Relaxed structures from a DFT study of the Σ13 (431)[-111] symmetric tilt grain boundary in bcc Mo

They can include metastable forms and reference structures, such as a clean host or a free molecule. Learned potentials proposed many of the starting structures, and made any amorphous part.

One form of the boundary (Mo44), relaxed in r2SCAN:
{"group": "P2_1/c", "cell": {"a": 2.729, "b": 27.69, "c": 9.32, "beta": 95.6}, "sites": [["Mo", "4e", 0.0226, 0.5777, 0.058], ["Mo", "4e", 0.1066, 0.7276, 0.1609], ["Mo", "4e", 0.1288, 0.1881, 0.7822], ["Mo", "4e", 0.1404, 0.0342, 0.905], ["Mo", "4e", 0.166, 0.625, 0.5171], ["Mo", "4e", 0.2341, 0.1435, 0.2474], ["Mo", "4e", 0.2897, 0.5111, 0.865], ["Mo", "4e", 0.3348, 0.666, 0.9775], ["Mo", "4e", 0.4055, 0.1, 0.7129], ["Mo", "4e", 0.4505, 0.5554, 0.3279], ["Mo", "4e", 0.4807, 0.7175, 0.4352]]}

One form of the boundary (Mo40), relaxed in r2SCAN:
{"group": "P2_1/c", "cell": {"a": 2.729, "b": 25.211, "c": 9.32, "beta": 95.6}, "sites": [["Mo", "4e", 0.0197, 0.585, 0.0565], ["Mo", "4e", 0.0981, 0.2144, 0.7964], ["Mo", "4e", 0.1277, 0.0368, 0.9036], ["Mo", "4e", 0.1868, 0.6332, 0.5216], ["Mo", "4e", 0.2425, 0.1577, 0.2535], ["Mo", "4e", 0.2833, 0.5133, 0.8645], ["Mo", "4e", 0.2956, 0.682, 0.9872], ["Mo", "4e", 0.4114, 0.1129, 0.7134], ["Mo", "4e", 0.4447, 0.5606, 0.3266], ["Mo", "4e", 0.4705, 0.2255, 0.0707]]}

The boundary's supercell (Mo160), relaxed in r2SCAN:
160
Lattice="10.9146 0 0 -4.5478 9.2756 0 0 0 25.2111" pbc="T T T"
Mo -2.048 7.481 0.068
Mo 0.681 7.481 0.068
Mo 3.409 7.48 0.068
Mo 6.138 7.481 0.068
Mo 1.59 0.71 0.674
Mo 4.318 0.71 0.675
Mo 7.047 0.71 0.675
Mo 9.775 0.71 0.675
Mo 0.664 3.215 1.286
Mo 3.393 3.215 1.286
Mo 6.122 3.215 1.286
Mo 8.851 3.215 1.286
Mo -0.209 5.7 1.872
Mo 2.519 5.7 1.872
Mo 5.248 5.7 1.872
Mo 7.977 5.7 1.872
Mo -3.879 8.216 2.545
Mo -1.15 8.216 2.545
Mo 1.579 8.216 2.545
Mo 4.307 8.216 2.545
Mo -0.205 1.425 3.132
Mo 2.524 1.425 3.132
Mo 5.253 1.425 3.132
Mo 7.981 1.425 3.132
Mo -1.129 3.93 3.742
Mo 1.599 3.93 3.742
Mo 4.328 3.93 3.742
Mo 7.057 3.93 3.742
Mo -2.041 6.435 4.349
Mo 0.688 6.435 4.349
Mo 3.417 6.435 4.349
Mo 6.145 6.435 4.349
Mo -2.974 8.939 5.056
Mo -0.245 8.939 5.057
Mo 2.484 8.939 5.057
Mo 5.212 8.939 5.056
Mo 0.721 2.119 5.567
Mo 3.45 2.119 5.567
Mo 6.178 2.119 5.567
Mo 8.908 2.119 5.567
Mo -0.202 4.676 6.187
Mo 2.526 4.675 6.187
Mo 5.255 4.675 6.188
Mo 7.983 4.675 6.187
Mo -1.226 7.08 6.795
Mo 1.502 7.081 6.795
Mo 4.231 7.081 6.795
Mo 6.959 7.081 6.795
Mo 2.508 0.433 7.617
Mo 5.236 0.433 7.619
Mo 7.965 0.433 7.617
Mo 10.693 0.433 7.618
Mo -0.991 2.972 7.894
Mo 1.738 2.972 7.893
Mo 4.467 2.971 7.894
Mo 7.195 2.971 7.893
Mo -3.265 7.607 9.129
Mo -0.537 7.607 9.13
Mo 2.191 7.607 9.129
Mo 4.92 7.607 9.129
Mo 0.232 5.069 9.409
Mo 2.959 5.069 9.407
Mo 5.69 5.069 9.408
Mo 8.416 5.068 9.408
Mo 1.045 2.441 10.227
Mo 3.774 2.442 10.227
Mo 6.501 2.441 10.227
Mo 9.231 2.441 10.228
Mo 2.068 0.035 10.834
Mo 4.796 0.035 10.834
Mo 7.525 0.036 10.833
Mo 10.254 0.035 10.833
Mo -1.557 6.754 11.456
Mo 1.173 6.755 11.456
Mo 3.901 6.755 11.456
Mo 6.63 6.755 11.456
Mo -0.704 4.299 11.967
Mo 2.025 4.298 11.967
Mo 4.754 4.299 11.967
Mo 7.482 4.298 11.967
Mo 0.229 1.795 12.674
Mo 2.957 1.795 12.673
Mo 5.686 1.795 12.673
Mo 8.415 1.795 12.673
Mo -3.408 8.566 13.28
Mo -0.68 8.566 13.28
Mo 2.049 8.566 13.28
Mo 4.777 8.565 13.28
Mo -2.484 6.061 13.892
Mo 0.245 6.061 13.891
Mo 2.974 6.061 13.891
Mo 5.703 6.061 13.891
Mo -1.61 3.576 14.478
Mo 1.119 3.576 14.478
Mo 3.847 3.576 14.478
Mo 6.576 3.575 14.478
Mo 2.06 1.06 15.15
Mo 4.788 1.059 15.15
Mo 7.517 1.06 15.15
Mo 10.246 1.059 15.15
Mo -1.614 7.85 15.738
Mo 1.114 7.851 15.737
Mo 3.843 7.85 15.737
Mo 6.572 7.851 15.737
Mo -0.69 5.346 16.348
Mo 2.039 5.346 16.348
Mo 4.768 5.346 16.348
Mo 7.496 5.345 16.348
Mo 0.221 2.84 16.954
Mo 2.95 2.84 16.954
Mo 5.679 2.84 16.954
Mo 8.407 2.84 16.954
Mo 1.155 0.337 17.662
Mo 3.883 0.337 17.662
Mo 6.612 0.337 17.662
Mo 9.341 0.337 17.662
Mo -2.541 7.156 18.172
Mo 0.189 7.157 18.173
Mo 2.917 7.157 18.173
Mo 5.646 7.157 18.173
Mo -1.617 4.6 18.793
Mo 1.112 4.6 18.794
Mo 3.841 4.601 18.793
Mo 6.569 4.6 18.793
Mo -0.593 2.195 19.4
Mo 2.136 2.195 19.4
Mo 4.865 2.195 19.401
Mo 7.593 2.195 19.4
Mo -4.326 8.843 20.223
Mo -1.599 8.843 20.223
Mo 1.131 8.843 20.224
Mo 3.859 8.843 20.223
Mo -0.828 6.304 20.499
Mo 1.9 6.305 20.499
Mo 4.629 6.304 20.499
Mo 7.357 6.304 20.499
Mo 1.446 1.669 21.735
Mo 4.175 1.669 21.735
Mo 6.904 1.669 21.735
Mo 9.631 1.668 21.734
Mo -2.049 4.207 22.013
Mo 0.677 4.206 22.013
Mo 3.408 4.207 22.012
Mo 6.134 4.207 22.015
Mo -2.864 6.834 22.833
Mo -0.135 6.834 22.833
Mo 2.593 6.834 22.833
Mo 5.322 6.834 22.833
Mo -3.887 9.24 23.439
Mo -1.158 9.24 23.439
Mo 1.571 9.241 23.439
Mo 4.299 9.24 23.439
Mo -0.263 2.521 24.061
Mo 2.466 2.521 24.061
Mo 5.194 2.521 24.062
Mo 7.923 2.521 24.062
Mo -1.115 4.977 24.572
Mo 1.613 4.977 24.572
Mo 4.342 4.977 24.573
Mo 7.071 4.977 24.573

The cleaved cell (Mo40), relaxed in r2SCAN:
40
Lattice="2.7287 0 0 0.9096 9.2756 0 0 0 38.2111" pbc="T T F"
Mo 2.04 7.444 7.136
Mo 2.915 5.023 7.655
Mo 1.144 2.522 8.253
Mo 2.04 0.05 8.746
Mo 1.166 6.808 9.406
Mo 2.058 4.308 10.009
Mo 0.268 1.809 10.634
Mo 2.07 8.607 11.244
Mo 2.97 6.098 11.895
Mo 1.137 3.587 12.488
Mo 2.067 1.085 13.134
Mo 1.12 7.887 13.73
Mo 2.053 5.379 14.338
Mo 2.968 2.875 14.95
Mo 1.166 0.372 15.645
Mo 2.929 7.186 16.158
Mo 1.12 4.636 16.784
Mo 2.144 2.224 17.393
Mo 1.139 8.871 18.201
Mo 1.911 6.332 18.492
Mo 1.452 1.682 19.72
Mo 0.677 4.222 20
Mo 2.595 6.845 20.823
Mo 1.568 9.257 21.429
Mo 2.465 2.53 22.051
Mo 1.613 4.989 22.565
Mo 3.415 7.492 23.263
Mo 1.589 0.719 23.873
Mo 0.655 3.225 24.48
Mo 2.512 5.698 25.077
Mo 1.581 8.2 25.723
Mo 2.505 1.435 26.316
Mo 1.604 3.943 26.967
Mo 0.712 6.42 27.577
Mo 2.502 8.919 28.202
Mo 0.7 2.143 28.805
Mo 2.483 4.66 29.465
Mo 1.587 7.132 29.957
Mo 2.449 0.357 30.556
Mo 1.574 2.778 31.075
